Relaxed surfaces of GeNi5Te2 (I4/mmm)

Miller indices refer to the conventional cell with roughly a = 3.6 Å, c = 19.6 Å. A slab's termination, or an adsorbate's site, needn't be the most stable one. Unless it was free, the lattice is the bulk crystal's, which may come from another functional.

A (001) slab (GeNi5Te2), relaxed in r2SCAN:
8
Lattice="3.597 0 0 0 3.597 0 0 0 21.2918" pbc="T T F"
Te 0 0 7.132
Ni 1.798 0 8.883
Ni 0 1.798 8.883
Ge 0 0 10.646
Ni 1.798 1.798 10.646
Ni 1.798 0 12.409
Ni 0 1.798 12.409
Te 0 0 14.16

A (001) slab with H added as an adsorbate (Ge4HNi20Te8, net moment 0.2 μB), relaxed in r2SCAN with the first 20 atoms held:
33
Lattice="7.1939 0 0 0 7.1939 0 0 0 21.2918" pbc="T T F"
Te 0 0 5.882
Te 3.597 0 5.882
Te 0 3.597 5.882
Te 3.597 3.597 5.882
Ni 1.798 0 7.633
Ni 5.395 0 7.633
Ni 0 1.798 7.633
Ni 3.597 1.798 7.633
Ni 1.798 3.597 7.633
Ni 5.395 3.597 7.633
Ni 0 5.395 7.633
Ni 3.597 5.395 7.633
Ge 0 0 9.396
Ge 3.597 0 9.396
Ni 1.798 1.798 9.396
Ni 5.395 1.798 9.396
Ge 0 3.597 9.396
Ge 3.597 3.597 9.396
Ni 1.798 5.395 9.396
Ni 5.395 5.395 9.396
H 1.798 1.798 11.116
Ni 5.395 0.009 11.16
Ni 3.602 1.798 11.197
Ni 7.189 1.798 11.197
Ni 1.798 3.602 11.197
Ni 5.395 3.588 11.16
Ni 0.009 5.395 11.16
Ni 3.588 5.395 11.16
Ni 1.798 7.189 11.197
Te 3.632 3.632 12.947
Te 7.159 3.632 12.947
Te 3.632 7.159 12.947
Te 7.159 7.159 12.947

A (001) slab with CO added as an adsorbate (CGe4Ni20OTe8), relaxed in r2SCAN with the first 20 atoms held:
34
Lattice="7.1939 0 0 0 7.1939 0 0 0 21.2918" pbc="T T F"
Te 0 0 5.882
Te 3.597 0 5.882
Te 0 3.597 5.882
Te 3.597 3.597 5.882
Ni 1.798 0 7.633
Ni 5.395 0 7.633
Ni 0 1.798 7.633
Ni 3.597 1.798 7.633
Ni 1.798 3.597 7.633
Ni 5.395 3.597 7.633
Ni 0 5.395 7.633
Ni 3.597 5.395 7.633
Ge 0 0 9.396
Ge 3.597 0 9.396
Ni 1.798 1.798 9.396
Ni 5.395 1.798 9.396
Ge 0 3.597 9.396
Ge 3.597 3.597 9.396
Ni 1.798 5.395 9.396
Ni 5.395 5.395 9.396
Ni 1.799 0 11.159
Ni 5.395 0 11.159
Ni 0 1.799 11.158
Ni 3.597 1.799 11.16
Ni 1.799 3.597 11.16
Ni 5.395 3.597 11.16
Ni 0 5.395 11.16
Ni 3.597 5.396 11.16
Te 0 0.001 12.909
Te 3.597 0 12.912
Te 0 3.596 12.911
Te 3.597 3.597 12.911
C 0 6.953 16.913
O 0 0.857 17.169
